Relaxed structures: Fd-3m C(100) on Cmc21 Cs2Se3(010)

10 cells of C(100) on 1 of Cs2Se3(010), with [021] along [100]; the film is strained by +2.6% and +0.0% in the plane and −0.2% along its normal. The learned potential PET-MAD placed the film on the substrate, for up to three pairs of terminations. DFT then relaxed up to 6 Å on each side of the interface, with the rest of the substrate held and the rest of the film rigid, and the same atoms of each slab alone.

The strained slab of Fd-3m C(100) alone (C160H20), relaxed in r2SCAN+rVV10:
180
Lattice="7.9551 0 0 0 8.1684 0 0 0 28" pbc="T T F"
C 2.864 0.097 6.946
C 4.178 0.541 6.946
C 4.455 3.363 6.948
C 5.769 3.807 6.947
C 1.276 4.998 6.945
C 2.589 5.444 6.945
C 7.637 1.732 6.951
C 0.995 2.178 6.951
C 6.045 6.631 6.952
C 7.36 7.073 6.952
C 7.498 0.319 7.604
C 1.93 1.136 7.609
C 4.313 1.952 7.603
C 6.702 2.769 7.614
C 1.138 3.589 7.607
C 3.52 4.403 7.609
C 5.907 5.218 7.604
C 0.343 6.035 7.612
C 2.724 6.855 7.603
C 5.111 7.671 7.613
C 0.766 0.64 8.547
C 3.093 1.63 8.549
C 5.534 2.273 8.549
C 7.87 3.265 8.548
C 4.683 4.9 8.548
C 7.129 5.543 8.546
C 3.945 7.175 8.548
C 6.277 8.164 8.55
C 2.361 3.907 8.552
C 1.505 6.533 8.55
C 3.521 0.318 9.424
C 0.338 1.951 9.422
C 5.114 3.589 9.422
C 1.929 5.219 9.425
C 6.704 6.853 9.425
C 5.907 1.135 9.467
C 2.726 2.767 9.47
C 7.499 4.404 9.465
C 4.316 6.038 9.469
C 1.134 7.672 9.468
C 4.708 0.725 10.333
C 7.106 1.546 10.332
C 1.524 2.358 10.333
C 3.927 3.181 10.332
C 6.302 3.993 10.332
C 0.741 4.813 10.333
C 3.117 5.625 10.333
C 5.516 6.447 10.334
C 7.891 7.259 10.334
C 2.334 8.081 10.334
C 7.499 0.319 11.22
C 1.931 1.136 11.22
C 4.317 1.952 11.22
C 6.704 2.769 11.22
C 1.135 3.586 11.22
C 3.522 4.403 11.22
C 5.908 5.22 11.22
C 0.34 6.037 11.22
C 2.726 6.854 11.22
C 5.113 7.67 11.22
C 0.737 0.727 12.107
C 3.124 1.544 12.107
C 5.51 2.361 12.107
C 7.897 3.178 12.107
C 2.328 3.994 12.107
C 4.715 4.811 12.107
C 7.101 5.628 12.107
C 1.533 6.445 12.107
C 3.919 7.262 12.107
C 6.306 8.079 12.107
C 3.522 0.319 12.995
C 5.908 1.136 12.995
C 0.34 1.952 12.995
C 2.726 2.769 12.995
C 5.113 3.586 12.995
C 7.499 4.403 12.995
C 1.931 5.22 12.995
C 4.317 6.037 12.995
C 6.704 6.854 12.995
C 1.135 7.67 12.995
C 4.715 0.727 13.883
C 7.101 1.544 13.883
C 1.533 2.361 13.883
C 3.919 3.178 13.883
C 6.306 3.994 13.883
C 0.737 4.811 13.883
C 3.124 5.628 13.883
C 5.51 6.445 13.883
C 7.897 7.262 13.883
C 2.328 8.079 13.883
C 7.499 0.319 14.77
C 1.931 1.136 14.77
C 4.317 1.952 14.77
C 6.704 2.769 14.77
C 1.135 3.586 14.77
C 3.522 4.403 14.77
C 5.908 5.22 14.77
C 0.34 6.037 14.77
C 2.726 6.854 14.77
C 5.113 7.67 14.77
C 0.737 0.727 15.658
C 3.124 1.544 15.658
C 5.51 2.361 15.658
C 7.897 3.178 15.658
C 2.328 3.994 15.658
C 4.715 4.811 15.658
C 7.101 5.628 15.658
C 1.533 6.445 15.658
C 3.919 7.262 15.658
C 6.306 8.079 15.658
C 3.522 0.318 16.541
C 5.908 1.135 16.541
C 0.34 1.952 16.541
C 2.726 2.769 16.541
C 5.113 3.586 16.541
C 7.499 4.403 16.541
C 1.931 5.22 16.541
C 4.317 6.036 16.541
C 6.704 6.853 16.541
C 1.135 7.67 16.541
C 4.715 0.727 17.427
C 7.102 1.544 17.427
C 1.533 2.361 17.427
C 3.92 3.178 17.427
C 6.306 3.995 17.427
C 0.738 4.811 17.427
C 3.124 5.628 17.427
C 5.511 6.445 17.427
C 7.897 7.262 17.427
C 2.329 8.079 17.427
C 7.497 0.319 18.308
C 1.928 1.135 18.308
C 4.315 1.952 18.308
C 6.701 2.769 18.308
C 1.133 3.586 18.308
C 3.519 4.403 18.308
C 5.906 5.22 18.308
C 0.337 6.037 18.308
C 2.724 6.853 18.308
C 5.11 7.67 18.308
C 0.732 0.725 19.206
C 3.119 1.542 19.206
C 5.505 2.359 19.206
C 7.892 3.176 19.206
C 2.323 3.993 19.206
C 4.71 4.809 19.206
C 7.096 5.626 19.206
C 1.528 6.443 19.206
C 3.914 7.26 19.206
C 6.301 8.077 19.206
C 3.66 0.366 20.036
C 6.047 1.183 20.036
C 0.478 2 20.036
C 2.865 2.817 20.036
C 5.251 3.634 20.036
C 7.638 4.451 20.036
C 2.069 5.268 20.036
C 4.456 6.084 20.036
C 6.842 6.901 20.036
C 1.274 7.718 20.036
H 4.628 0.654 20.279
H 7.015 1.471 20.279
H 1.446 2.288 20.279
H 3.833 3.105 20.279
H 6.219 3.922 20.279
H 0.651 4.739 20.279
H 3.037 5.555 20.279
H 5.424 6.372 20.279
H 7.81 7.189 20.279
H 2.242 8.006 20.279
H 3.286 0.262 21.055
H 5.672 1.079 21.055
H 0.104 1.895 21.055
H 2.49 2.712 21.055
H 4.877 3.529 21.055
H 7.263 4.346 21.055
H 1.695 5.163 21.055
H 4.081 5.979 21.055
H 6.468 6.796 21.055
H 0.899 7.613 21.055
